Relaxed structures: P-3m1 BaMg2As2(10-11) on P3121 Se(10-10)

4 cells of BaMg2As2(10-11) on 7 of Se(10-10), with [01-1-1] along [1-21-6]; the film is strained by +1.0% and −2.7% in the plane and +0.5% along its normal. The learned potential PET-MAD placed the film on the substrate, for up to three pairs of terminations. DFT then relaxed up to 6 Å on each side of the interface, with the rest of the substrate held and the rest of the film rigid, and the same atoms of each slab alone.

The interface (56 As, 28 Ba, 56 Mg and 126 Se atoms), relaxed in r2SCAN+rVV10:
266
Lattice="4.312 10.0624 0 -12.9359 5.0312 0 0 0 60.48" pbc="T T F"
Se -10.334 4.926 7.67
Se -6.022 4.926 7.67
Se -1.71 4.926 7.67
Se -10.334 9.957 7.67
Se -6.022 9.957 7.67
Se -1.71 9.957 7.67
Se 2.602 9.957 7.67
Se -3.127 1.598 8.449
Se -11.751 6.629 8.449
Se -7.439 6.629 8.449
Se -3.127 6.629 8.449
Se 1.185 6.629 8.449
Se -7.439 11.66 8.449
Se -3.127 11.66 8.449
Se -6.004 3.26 9.365
Se -1.692 3.26 9.365
Se -10.316 8.291 9.365
Se -6.004 8.291 9.365
Se -1.692 8.291 9.365
Se 2.619 8.291 9.365
Se -6.005 13.322 9.365
Se -12.48 5.018 11.55
Se -8.168 5.018 11.55
Se -3.856 5.018 11.55
Se 0.456 5.018 11.55
Se -8.168 10.049 11.55
Se -3.856 10.049 11.55
Se 0.456 10.05 11.55
Se -0.982 1.677 12.394
Se -9.606 6.708 12.394
Se -5.294 6.708 12.394
Se -0.982 6.708 12.394
Se -9.606 11.739 12.394
Se -5.294 11.739 12.394
Se -0.982 11.739 12.394
Se -8.133 3.354 13.245
Se -3.821 3.354 13.245
Se 0.491 3.354 13.245
Se -8.133 8.385 13.245
Se -3.821 8.385 13.245
Se 0.491 8.385 13.245
Se -8.133 13.417 13.245
Se -10.289 5.031 15.278
Se -5.977 5.031 15.278
Se -1.665 5.031 15.278
Se -10.289 10.062 15.278
Se -5.977 10.062 15.278
Se -1.665 10.062 15.278
Se 2.647 10.062 15.278
Se -3.138 1.677 16.129
Se -11.762 6.708 16.129
Se -7.45 6.708 16.129
Se -3.138 6.708 16.129
Se 1.174 6.708 16.129
Se -7.45 11.739 16.129
Se -3.138 11.739 16.129
Se -5.977 3.354 16.979
Se -1.665 3.354 16.979
Se -10.289 8.385 16.979
Se -5.977 8.385 16.979
Se -1.665 8.385 16.979
Se 2.647 8.385 16.979
Se -5.977 13.417 16.979
Se -12.445 5.031 19.012
Se -8.133 5.031 19.012
Se -3.821 5.031 19.012
Se 0.491 5.031 19.012
Se -8.133 10.062 19.012
Se -3.821 10.062 19.012
Se 0.491 10.062 19.012
Se -0.982 1.677 19.863
Se -9.606 6.708 19.863
Se -5.294 6.708 19.863
Se -0.982 6.708 19.863
Se -9.606 11.739 19.863
Se -5.294 11.739 19.863
Se -0.982 11.739 19.863
Se -8.133 3.354 20.713
Se -3.821 3.354 20.713
Se 0.491 3.354 20.713
Se -8.133 8.385 20.713
Se -3.821 8.385 20.713
Se 0.491 8.385 20.713
Se -8.133 13.417 20.713
Se -10.289 5.031 22.746
Se -5.977 5.031 22.746
Se -1.665 5.031 22.746
Se -10.289 10.062 22.746
Se -5.977 10.062 22.746
Se -1.665 10.062 22.746
Se 2.647 10.062 22.746
Se -11.759 6.723 23.492
Se -7.431 11.76 23.527
Se -3.11 1.681 23.617
Se -7.457 6.704 23.625
Se -3.134 6.707 23.615
Se 1.228 6.741 23.6
Se -3.155 11.727 23.609
Se -5.993 3.347 24.439
Se -1.614 3.35 24.44
Se -10.319 8.378 24.439
Se -1.651 8.387 24.449
Se -6.032 8.411 24.486
Se 2.707 8.409 24.464
Se -5.984 13.418 24.453
Se -3.805 4.962 26.425
Se 0.57 5.105 26.485
Se 0.524 10.014 26.539
Se -3.769 10.049 26.575
Se -8.28 10.399 26.556
Se -11.867 5.119 26.651
Se -8.052 5.051 26.657
Se -5.312 6.585 27.246
Se -0.994 6.613 27.381
Se -0.892 11.679 27.414
Se -5.227 11.67 27.482
Se -0.447 1.574 27.587
Se -9.495 6.733 27.554
Se -9.611 11.849 27.791
Se -3.762 8.218 28.124
Se -3.68 3.305 28.155
Se 0.816 3.545 28.349
Se 0.442 8.306 28.316
Se -7.987 8.668 28.345
Se -8.306 3.462 28.497
Se -8.056 13.267 29.234
Mg -0.446 0.486 30.185
Mg -9.068 6.542 30.342
Mg -4.702 7.94 30.618
Mg -0.474 9.246 30.582
Ba -9.997 10.143 30.864
Ba -5.634 2.734 30.952
Ba -1.348 4.008 30.989
As 1.44 11.019 31.02
Ba -5.663 11.444 31.023
As -11.507 7.17 31.095
As -7.213 8.418 31.113
As -2.902 9.816 31.145
As -8.396 4.325 31.535
As -4.068 5.631 31.539
As 0.246 6.884 31.481
As -8.431 13.078 31.649
Mg 1.974 8.736 32.328
Mg -10.862 4.944 32.358
Mg -6.555 6.132 32.367
Mg -2.256 7.453 32.372
Mg -2.966 1.427 33.694
Mg -11.615 7.699 33.729
Mg -7.32 8.948 33.769
Mg -2.963 10.231 33.752
As -1.147 3.261 34.47
As -9.79 9.539 34.473
As -5.479 10.797 34.469
As -1.136 12.072 34.478
Ba -3.904 4.932 34.734
Ba 0.399 6.19 34.714
Ba -8.219 3.65 34.75
Ba -8.238 12.434 34.797
As -11.008 5.369 34.963
As -6.695 6.646 34.98
As -2.367 7.915 34.996
As 1.951 9.171 34.954
Mg -0.554 0.958 35.728
Mg -9.178 7.247 35.728
Mg -4.866 8.505 35.728
Mg -0.554 9.762 35.728
Mg -5.568 2.414 37.188
Mg -1.256 3.672 37.188
Mg -9.88 9.961 37.188
Mg -5.568 11.219 37.188
As -3.742 4.266 37.988
As 0.57 5.524 37.988
As -8.054 11.813 37.988
As -3.742 13.07 37.988
Ba -10.824 4.708 38.197
Ba -6.512 5.966 38.197
Ba -2.2 7.224 38.197
Ba 2.112 8.482 38.197
As -0.657 1.376 38.406
As -9.281 7.665 38.406
As -4.969 8.922 38.406
As -0.657 10.18 38.406
Mg -3.143 1.968 39.206
Mg 1.169 3.225 39.206
Mg -7.454 9.514 39.206
Mg -3.143 10.772 39.206
Mg -8.156 3.424 40.665
Mg -3.844 4.682 40.665
Mg 0.468 5.94 40.665
Mg -8.156 12.229 40.665
As -6.33 5.276 41.465
As -2.018 6.533 41.465
As 2.294 7.791 41.465
As -6.33 14.08 41.465
Ba -0.476 0.687 41.674
Ba -9.1 6.976 41.674
Ba -4.788 8.233 41.674
Ba -0.476 9.491 41.674
As -3.245 2.385 41.883
As 1.067 3.643 41.883
As -7.557 9.932 41.883
As -3.245 11.19 41.883
Mg -5.731 2.977 42.683
Mg -1.419 4.235 42.683
Mg -10.043 10.524 42.683
Mg -5.731 11.782 42.683
Mg -10.744 4.434 44.143
Mg -6.432 5.691 44.143
Mg -2.12 6.949 44.143
Mg 2.192 8.207 44.143
As -8.918 6.285 44.942
As -4.606 7.543 44.942
As -0.294 8.801 44.942
As 4.018 10.059 44.942
Ba -3.064 1.696 45.151
Ba 1.248 2.954 45.151
Ba -7.376 9.243 45.151
Ba -3.064 10.501 45.151
As -5.833 3.395 45.361
As -1.521 4.653 45.361
As -10.145 10.942 45.361
As -5.833 12.199 45.361
Mg -8.319 3.987 46.16
Mg -4.007 5.245 46.16
Mg 0.305 6.502 46.16
Mg -8.319 12.791 46.16
Mg -0.396 0.412 47.62
Mg -9.02 6.701 47.62
Mg -4.708 7.959 47.62
Mg -0.396 9.217 47.62
As -11.509 7.292 48.366
As -7.197 8.55 48.366
As -2.885 9.808 48.366
As 1.427 11.066 48.366
Ba -5.658 2.715 48.605
Ba -1.346 3.972 48.605
Ba -9.97 10.261 48.605
Ba -5.658 11.519 48.605
As -8.424 4.409 48.887
As -4.112 5.667 48.887
As 0.2 6.924 48.887
As -8.424 13.213 48.887
Mg -10.916 5.014 49.649
Mg -6.604 6.271 49.649
Mg -2.292 7.529 49.649
Mg 2.02 8.787 49.649
Mg -3.016 1.507 50.985
Mg -11.64 7.796 50.985
Mg -7.328 9.054 50.985
Mg -3.016 10.312 50.985
As -1.18 3.322 51.825
As -9.804 9.611 51.825
As -5.492 10.869 51.825
As -1.18 12.127 51.825
Ba -8.241 3.697 52.197
Ba -3.929 4.954 52.197
Ba 0.383 6.212 52.197
Ba -8.241 12.501 52.197
As -11.011 5.45 52.33
As -6.699 6.708 52.33
As -2.387 7.966 52.33
As 1.925 9.224 52.33
Mg -0.566 1.004 52.726
Mg -9.19 7.293 52.726
Mg -4.878 8.551 52.726
Mg -0.566 9.809 52.726

The strained slab of P-3m1 BaMg2As2(10-11) alone (56 As, 28 Ba and 56 Mg atoms), relaxed in r2SCAN+rVV10:
140
Lattice="4.312 10.0624 0 -12.9359 5.0312 0 0 0 35.84" pbc="T T F"
Mg -0.352 0.337 6.89
Mg -8.976 6.626 6.89
Mg -4.664 7.883 6.89
Mg -0.352 9.141 6.89
As -11.467 7.216 7.262
As -7.156 8.474 7.262
As -2.843 9.731 7.262
As 1.468 10.989 7.262
Ba -5.609 2.666 7.407
Ba -1.297 3.923 7.406
Ba -9.921 10.213 7.406
Ba -5.609 11.47 7.406
As -8.359 4.303 7.757
As -4.047 5.561 7.758
As 0.265 6.819 7.757
As -8.359 13.108 7.757
Mg -10.838 4.865 8.598
Mg -6.526 6.123 8.598
Mg -2.214 7.38 8.598
Mg 2.098 8.638 8.598
Mg -2.939 1.367 9.945
Mg -11.563 7.656 9.945
Mg -7.251 8.914 9.945
Mg -2.939 10.171 9.945
As -1.116 3.227 10.711
As -9.74 9.516 10.711
As -5.428 10.774 10.711
As -1.116 12.032 10.711
Ba -8.195 3.657 10.99
Ba -3.883 4.915 10.99
Ba 0.429 6.172 10.99
Ba -8.195 12.461 10.99
As -10.967 5.373 11.222
As -6.655 6.631 11.222
As -2.343 7.889 11.222
As 1.968 9.147 11.222
Mg -0.521 0.932 11.975
Mg -9.145 7.221 11.975
Mg -4.833 8.479 11.975
Mg -0.521 9.737 11.975
Mg -5.534 2.389 13.435
Mg -1.222 3.647 13.435
Mg -9.846 9.936 13.435
Mg -5.534 11.193 13.435
As -3.708 4.24 14.235
As 0.604 5.498 14.235
As -8.02 11.787 14.235
As -3.708 13.045 14.235
Ba -10.79 4.683 14.443
Ba -6.478 5.94 14.443
Ba -2.166 7.198 14.443
Ba 2.146 8.456 14.443
As -0.624 1.35 14.653
As -9.247 7.639 14.653
As -4.936 8.897 14.653
As -0.624 10.155 14.653
Mg -3.109 1.942 15.453
Mg 1.203 3.2 15.453
Mg -7.421 9.489 15.453
Mg -3.109 10.747 15.453
Mg -8.122 3.398 16.912
Mg -3.81 4.656 16.912
Mg 0.502 5.914 16.912
Mg -8.122 12.203 16.912
As -6.296 5.25 17.712
As -1.985 6.508 17.712
As 2.327 7.766 17.712
As -6.296 14.055 17.712
Ba -0.442 0.661 17.921
Ba -9.066 6.95 17.921
Ba -4.754 8.208 17.921
Ba -0.442 9.466 17.921
As -3.212 2.36 18.13
As 1.1 3.617 18.13
As -7.524 9.906 18.13
As -3.212 11.164 18.13
Mg -5.697 2.952 18.93
Mg -1.385 4.209 18.93
Mg -10.009 10.498 18.93
Mg -5.697 11.756 18.93
Mg -10.71 4.408 20.39
Mg -6.398 5.666 20.39
Mg -2.087 6.924 20.39
Mg 2.225 8.181 20.39
As -8.885 6.26 21.189
As -4.573 7.517 21.189
As -0.261 8.775 21.189
As 4.051 10.033 21.189
Ba -3.03 1.671 21.398
Ba -11.654 7.96 21.398
Ba -7.342 9.218 21.398
Ba -3.03 10.475 21.398
As -5.8 3.369 21.607
As -1.488 4.627 21.607
As -10.112 10.916 21.607
As -5.8 12.174 21.607
Mg -8.285 3.961 22.407
Mg -3.973 5.219 22.407
Mg 0.339 6.477 22.407
Mg -8.285 12.766 22.407
Mg -0.363 0.387 23.867
Mg -8.987 6.676 23.867
Mg -4.675 7.933 23.867
Mg -0.363 9.191 23.867
As -11.475 7.267 24.613
As -7.163 8.524 24.613
As -2.852 9.782 24.613
As 1.46 11.04 24.613
Ba -5.624 2.689 24.852
Ba -1.312 3.947 24.852
Ba -9.936 10.236 24.852
Ba -5.624 11.494 24.852
As -8.39 4.383 25.134
As -4.078 5.641 25.134
As 0.234 6.899 25.134
As -8.39 13.188 25.134
Mg -10.882 4.988 25.896
Mg -6.57 6.246 25.896
Mg -2.258 7.504 25.896
Mg 2.054 8.761 25.896
Mg -2.983 1.481 27.232
Mg -11.607 7.77 27.232
Mg -7.295 9.028 27.232
Mg -2.983 10.286 27.232
As -1.146 3.297 28.072
As -9.77 9.586 28.072
As -5.458 10.844 28.072
As -1.146 12.102 28.072
Ba -8.207 3.671 28.444
Ba -3.895 4.929 28.444
Ba 0.417 6.187 28.444
Ba -8.207 12.476 28.444
As -10.977 5.425 28.577
As -6.665 6.683 28.577
As -2.353 7.94 28.577
As 1.958 9.198 28.577
Mg -0.533 0.979 28.973
Mg -9.157 7.268 28.973
Mg -4.845 8.525 28.973
Mg -0.533 9.783 28.973
